Relaxed structures from a DFT study of an O vacancy near the interface of Si4O5N2 on Si(001)

They can include metastable forms and reference structures, such as a clean host or a free molecule. Learned potentials proposed many of the starting structures, and made any amorphous part.

A reaction's end (H8N22O53Si154), relaxed in HSE06:
237
Lattice="11.5491 0 0 0 11.5491 0 -0.5436 -0.5228 28.8671" pbc="T T T"
O 10.919 7.27 0.129
O 3.304 11.318 0.345
O 0.397 11.35 0.329
Si 10.306 11.412 0.52
Si 9.302 3.829 0.558
O 5.168 6.035 0.615
Si 4.944 11.251 0.635
Si 2.199 3.573 0.66
Si 4.582 7.54 0.682
Si 5.175 3.3 0.816
Si 9.485 7.434 0.979
Si 2.281 7.584 1.035
Si 1.849 11.352 1.14
Si 9.568 1.786 1.823
O 5.548 8.074 1.877
Si 1.804 5.525 2.046
Si 9.564 9.562 1.964
Si 5.479 1.47 2.129
Si 5.473 5.236 2.051
Si 1.849 1.834 2.239
Si 9.39 5.508 2.218
Si 5.536 9.668 2.306
Si 1.823 9.421 2.395
Si 7.583 1.72 3.263
Si 11.361 1.859 3.419
Si 7.403 5.595 3.42
Si 11.405 5.553 3.436
Si 7.626 9.645 3.395
Si 3.656 5.561 3.524
Si 11.342 9.448 3.526
Si 3.704 1.725 3.64
Si 3.691 9.568 3.757
Si 7.501 3.643 4.742
Si 7.503 7.602 4.709
Si 7.586 -0.068 4.82
Si 11.357 7.49 4.822
Si 11.366 11.446 4.789
Si 3.705 3.684 4.929
Si 11.38 3.699 4.87
Si 3.702 7.513 4.888
Si 3.644 11.452 5.066
Si 9.408 7.526 6.144
Si 9.478 -0.107 6.198
Si 1.748 3.679 6.247
Si 5.65 3.667 6.227
Si 9.416 3.694 6.172
Si 1.736 7.527 6.195
Si 5.647 7.55 6.193
Si 5.664 11.424 6.23
Si 1.667 11.434 6.264
Si 9.419 5.624 7.549
Si 1.707 9.469 7.538
Si 9.444 9.475 7.514
Si 1.724 1.779 7.626
Si 5.63 1.762 7.608
Si 9.454 1.788 7.582
Si 1.746 5.623 7.588
Si 5.652 5.622 7.562
Si 5.621 9.477 7.558
Si 3.681 1.748 8.935
Si 3.701 5.626 8.925
Si 11.354 5.628 8.934
Si 3.647 9.487 8.871
Si 7.54 9.485 8.917
Si 11.357 9.481 8.907
Si 7.54 1.755 8.96
Si 11.363 1.776 8.97
Si 7.535 5.627 8.96
Si -0.177 -0.168 10.318
Si 3.652 -0.182 10.288
Si 7.525 -0.169 10.332
Si -0.177 3.695 10.304
Si 3.69 3.675 10.277
Si 7.526 3.681 10.291
Si -0.176 7.584 10.278
Si 3.66 7.591 10.258
Si 7.533 7.58 10.29
Si 9.44 3.65 11.636
Si 1.768 3.657 11.643
Si 5.605 3.681 11.649
Si 9.464 7.607 11.639
Si 5.58 7.654 11.615
Si 1.757 -0.182 11.697
Si 5.557 -0.18 11.662
Si 9.459 -0.166 11.694
Si 1.747 7.556 11.657
Si 9.484 5.623 12.863
Si 5.545 5.698 12.866
Si 5.556 1.735 13.013
Si 1.752 5.588 12.968
Si 1.744 1.751 13.061
Si 9.443 1.755 13.057
Si 1.793 9.449 13.093
Si 5.612 9.51 13.121
Si 9.448 9.486 13.095
Si 7.523 5.788 14.069
Si -0.208 5.456 14.274
Si 3.687 5.671 14.312
Si -0.185 1.705 14.442
Si 7.474 1.679 14.369
Si 3.671 1.811 14.438
Si -0.157 9.399 14.428
Si 3.705 9.456 14.533
Si 7.549 9.607 14.529
Si 7.287 3.823 15.229
Si -0.121 7.356 15.604
Si 7.555 7.551 15.643
Si -0.177 -0.239 15.81
Si 3.731 -0.098 15.817
Si -0.27 3.614 15.828
Si 3.608 3.808 15.752
Si 3.724 7.467 15.871
Si 7.629 -0.045 16.072
Si 9.022 3.79 16.677
Si 5.63 4.458 16.782
Si 9.494 7.013 16.856
Si 1.749 0.192 17.029
H 1.727 1.692 17.015
Si 5.761 6.817 16.954
Si 1.706 6.872 16.987
Si 1.696 4.367 17.071
Si 5.578 -0.019 17.306
N 9.121 5.36 17.353
Si 9.7 -0.153 17.493
O 8.287 2.695 17.728
O 5.382 10.145 18.212
O 6.065 3.961 18.317
O 1.451 7.776 18.341
N 5.636 1.368 18.419
O 9.604 10.025 18.374
O 6.163 7.043 18.532
O 10.198 0.994 18.582
Si 6.899 2.595 18.584
O 1.931 3.713 18.564
N 9.772 7.391 18.551
Si 9.384 5.744 18.979
Si 1.852 -0.038 19.366
H 0.21 5.883 19.407
Si 9.44 8.807 19.445
N 3.568 -0.07 19.608
H 10.208 4.664 19.554
O 3.485 8.709 19.589
Si 4.466 9.994 19.563
Si 4.532 1.358 19.785
Si 1.896 8.399 19.763
Si 6.998 7.152 19.921
N 1.026 1.486 19.957
Si 1.892 3.051 20.048
N 7.821 8.687 20.014
Si 10.855 1.263 20.062
O 7.406 2.343 20.089
N 1.228 10.004 20.064
N 8.191 5.898 20.163
N 3.46 2.539 20.577
O 7.596 -0.252 20.815
Si 0.568 5.83 20.815
O 10.431 8.974 20.764
O 5.46 9.785 20.815
O 10.624 -0.058 20.949
O 10.132 2.436 20.915
O 1.518 7.225 20.883
O 1.299 4.317 20.986
H 5.988 7.081 20.978
Si 7.063 9.792 21.07
Si 7.047 1.225 21.226
Si -0.063 10.156 21.191
N 5.368 1.201 21.325
Si 8.959 5.671 21.692
N 10.728 5.943 21.92
H 2.917 0.516 22.084
Si 3.879 1.621 22.071
O 8.675 4.173 22.213
Si 9.253 2.674 22.275
O 7.96 1.705 22.466
O 8.092 6.727 22.564
O 7.348 9.306 22.601
O 0.584 10.334 22.675
Si 7.23 7.856 23.316
O 5.642 7.485 23.369
O 3.956 2.044 23.644
O 10.159 2.438 23.579
Si 10.938 6.205 23.64
H 1.188 4.716 23.682
O 10.8 7.782 24.03
N 0.826 5.474 24.244
Si 1.024 10.878 24.16
H 7.067 4.398 24.311
O 3.235 8.107 24.345
O 2.521 -0.061 24.369
O 9.637 5.579 24.401
O 0.05 0.535 24.596
Si 4.714 7.534 24.693
Si 3.593 1.039 24.912
Si 10.494 1.648 24.942
N 7.827 7.771 24.919
N 7.111 4.966 25.144
N 0.886 9.484 25.136
Si 8.381 6.106 25.284
Si 10.909 8.756 25.33
O 4.918 0.261 25.419
O 4.617 6.042 25.358
Si 2.195 8.488 25.548
O 9.79 9.908 25.456
O 9.223 0.91 25.618
N 5.376 8.628 25.843
Si 1.323 5.531 25.905
O 11.035 2.749 25.98
Si 7.056 8.839 26.048
N 7.274 10.559 26.048
O 3.051 1.949 26.133
Si 5.742 5.154 26.151
O 1.798 7.05 26.177
O 2.457 4.452 26.329
Si 8.906 11.011 26.265
Si 5.923 -0.08 26.662
O 10.893 7.888 26.686
O 2.948 9.338 26.684
N 5.095 3.69 26.785
N 8.871 6.157 26.909
Si 3.398 3.302 26.992
N -0.006 5.233 26.968
Si 4.45 9.097 27.195
O 6.462 1.306 27.305
Si -0.401 3.601 27.339
O 6.304 6.03 27.406
Si 10.46 6.494 27.392
O 7.462 8.375 27.555
Si 6.062 2.763 27.926
Si 7.64 6.788 27.926
N 5.088 10.543 27.891
O 9.231 11.008 27.856
O 0.699 2.845 28.233
O 9.861 3.579 28.281
O 4.394 7.9 28.26
O 7.414 3.43 28.503
H 1.223 7.283 28.541
N 3.179 3.02 28.713
